Relaxed structures from a DFT study of MoO2(HBr)(NH2)Br adsorbed on Mo/N-terminated β-Mo2N(001)

They can include metastable forms and reference structures, such as a clean host or a free molecule. Learned potentials proposed many of the starting structures, and made any amorphous part.

A slab (Br2H3Mo73N37O2), relaxed in rev-vdW-DF2 with the first 72 atoms held:
117
Lattice="12.0037 0 0 -3.0009 9.0027 0 0 0 27.5" pbc="T T F"
Mo 1.511 1.5 6
Mo 7.512 1.5 6
Mo -1.49 4.501 6
Mo 4.511 4.501 6
Mo 1.51 7.502 6
Mo 7.512 7.502 6
N 0.01 0 6.094
N 6.012 0 6.094
N 3.011 3.001 6.094
N 9.013 3.001 6.094
N 0.01 6.002 6.094
N 6.012 6.002 6.094
Mo 4.511 1.5 6.189
Mo 10.513 1.5 6.189
Mo 1.511 4.501 6.189
Mo 7.512 4.501 6.189
Mo -1.49 7.502 6.189
Mo 4.511 7.502 6.189
Mo 3.011 0 7.997
Mo 9.013 0 7.997
Mo 0.01 3.001 7.997
Mo 6.012 3.001 7.997
Mo 3.011 6.002 7.997
Mo 9.013 6.002 7.997
N 1.511 1.5 8.091
N 7.512 1.5 8.091
N -1.49 4.501 8.091
N 4.511 4.501 8.091
N 1.51 7.502 8.091
N 7.512 7.502 8.091
Mo 0.01 0 8.185
Mo 6.012 0 8.185
Mo 3.011 3.001 8.185
Mo 9.013 3.001 8.185
Mo 0.01 6.002 8.185
Mo 6.012 6.002 8.185
Mo 4.511 1.5 9.993
Mo 10.513 1.5 9.993
Mo 1.511 4.501 9.993
Mo 7.512 4.501 9.993
Mo -1.49 7.502 9.993
Mo 4.511 7.502 9.993
N 3.011 0 10.088
N 9.013 0 10.088
N 0.01 3.001 10.088
N 6.012 3.001 10.088
N 3.011 6.002 10.088
N 9.013 6.002 10.088
Mo 1.511 1.5 10.182
Mo 7.512 1.5 10.182
Mo -1.49 4.501 10.182
Mo 4.511 4.501 10.182
Mo 1.51 7.502 10.182
Mo 7.512 7.502 10.182
Mo 0.01 0 11.99
Mo 6.012 0 11.99
Mo 3.011 3.001 11.99
Mo 9.013 3.001 11.99
Mo 0.01 6.002 11.99
Mo 6.012 6.002 11.99
N 4.511 1.5 12.084
N 10.513 1.5 12.084
N 1.511 4.501 12.084
N 7.512 4.501 12.084
N -1.49 7.502 12.084
N 4.511 7.502 12.084
Mo 3.011 0 12.178
Mo 9.013 0 12.178
Mo 0.01 3.001 12.178
Mo 6.012 3.001 12.178
Mo 3.011 6.002 12.178
Mo 9.013 6.002 12.178
N -0.001 0.011 14.048
N 3.015 2.995 14.025
N 0.005 6.005 14.03
N 6.013 6.002 14.048
Mo 1.523 1.522 14.142
N 9.011 3.004 14.055
Mo 4.495 4.486 14.115
N 3.02 8.988 14.052
Mo 7.515 1.498 14.161
Mo -1.471 4.526 14.151
Mo 1.498 7.468 14.156
Mo 4.541 7.53 14.25
Mo 7.503 7.507 14.156
Mo 4.51 1.49 14.261
Mo 10.478 1.478 14.251
Mo 1.51 4.492 14.261
Mo 7.516 4.508 14.259
Mo -1.491 7.514 14.26
Mo 2.999 0.003 15.963
Mo 6.007 0.043 16.042
Mo 9.017 0.014 15.967
Mo 6.03 3.011 15.966
Mo 8.973 2.997 16.048
Mo 6.047 6.02 16.044
Mo 8.996 6.003 15.97
Mo 9.007 8.96 16.037
Mo 0.028 3.03 16.063
Mo 3 5.984 16.062
Mo 2.956 3.059 16.172
N 4.574 4.49 16.208
Mo 0.077 5.966 16.166
N 1.496 1.45 16.262
N 10.445 4.529 16.257
N 1.507 7.566 16.258
N 7.517 1.492 16.357
N 7.5 7.519 16.354
O 2.934 3.134 18.147
O -0.013 3.151 18.128
Mo 1.549 4.391 18.102
N 0.093 6.016 18.287
Br 3.307 6.27 18.622
H 0.425 6.87 18.745
H -0.738 5.699 18.796
H -0.05 2.538 18.889
Br 1.296 4.074 20.66

A slab (Br2H3Mo73N37O2), relaxed in rev-vdW-DF2 with the first 72 atoms held:
117
Lattice="12.0037 0 0 -3.0009 9.0027 0 0 0 27.5" pbc="T T F"
Mo 1.511 1.5 6
Mo 7.512 1.5 6
Mo -1.49 4.501 6
Mo 4.511 4.501 6
Mo 1.51 7.502 6
Mo 7.512 7.502 6
N 0.01 0 6.094
N 6.012 0 6.094
N 3.011 3.001 6.094
N 9.013 3.001 6.094
N 0.01 6.002 6.094
N 6.012 6.002 6.094
Mo 4.511 1.5 6.189
Mo 10.513 1.5 6.189
Mo 1.511 4.501 6.189
Mo 7.512 4.501 6.189
Mo -1.49 7.502 6.189
Mo 4.511 7.502 6.189
Mo 3.011 0 7.997
Mo 9.013 0 7.997
Mo 0.01 3.001 7.997
Mo 6.012 3.001 7.997
Mo 3.011 6.002 7.997
Mo 9.013 6.002 7.997
N 1.511 1.5 8.091
N 7.512 1.5 8.091
N -1.49 4.501 8.091
N 4.511 4.501 8.091
N 1.51 7.502 8.091
N 7.512 7.502 8.091
Mo 0.01 0 8.185
Mo 6.012 0 8.185
Mo 3.011 3.001 8.185
Mo 9.013 3.001 8.185
Mo 0.01 6.002 8.185
Mo 6.012 6.002 8.185
Mo 4.511 1.5 9.993
Mo 10.513 1.5 9.993
Mo 1.511 4.501 9.993
Mo 7.512 4.501 9.993
Mo -1.49 7.502 9.993
Mo 4.511 7.502 9.993
N 3.011 0 10.088
N 9.013 0 10.088
N 0.01 3.001 10.088
N 6.012 3.001 10.088
N 3.011 6.002 10.088
N 9.013 6.002 10.088
Mo 1.511 1.5 10.182
Mo 7.512 1.5 10.182
Mo -1.49 4.501 10.182
Mo 4.511 4.501 10.182
Mo 1.51 7.502 10.182
Mo 7.512 7.502 10.182
Mo 0.01 0 11.99
Mo 6.012 0 11.99
Mo 3.011 3.001 11.99
Mo 9.013 3.001 11.99
Mo 0.01 6.002 11.99
Mo 6.012 6.002 11.99
N 4.511 1.5 12.084
N 10.513 1.5 12.084
N 1.511 4.501 12.084
N 7.512 4.501 12.084
N -1.49 7.502 12.084
N 4.511 7.502 12.084
Mo 3.011 0 12.178
Mo 9.013 0 12.178
Mo 0.01 3.001 12.178
Mo 6.012 3.001 12.178
Mo 3.011 6.002 12.178
Mo 9.013 6.002 12.178
N 0.008 0 14.027
N 8.998 3.01 14.047
N 0.017 5.991 14.039
N 6.007 6.002 14.05
N 3.023 2.985 14.051
Mo -1.473 4.506 14.111
Mo 7.52 7.518 14.115
N 3.007 8.997 14.059
Mo 1.498 1.479 14.151
Mo 7.502 1.509 14.158
Mo 4.516 4.502 14.157
Mo -1.508 7.499 14.249
Mo 1.496 7.483 14.16
Mo 4.544 1.521 14.257
Mo 10.524 1.525 14.256
Mo 1.515 4.478 14.252
Mo 7.48 4.479 14.253
Mo 4.502 7.495 14.263
Mo 0.012 2.999 15.97
Mo 3.034 3.039 16.038
Mo 6.012 2.999 15.972
Mo 9.01 2.955 16.035
Mo 3.023 6.008 15.983
Mo 5.975 5.989 16.045
Mo 5.998 8.998 15.964
Mo 6.069 0.019 16.052
Mo 9.051 6.022 16.106
Mo -0.024 6.058 16.106
Mo -0.018 8.961 16.111
N 10.521 4.444 16.215
N 7.439 7.529 16.225
Mo -2.915 8.966 16.154
N 1.531 1.563 16.273
N 1.583 7.505 16.264
N 7.509 1.52 16.364
N 4.525 4.494 16.358
Mo -1.669 7.496 18.03
O 9.14 6.059 18.088
O -2.85 8.922 18.142
N -0.03 8.901 18.259
H 2.706 0.781 18.705
Br 0.289 5.715 18.702
H 0.852 8.581 18.667
Br -2.096 7.591 20.99
H -1.346 6.381 21.182
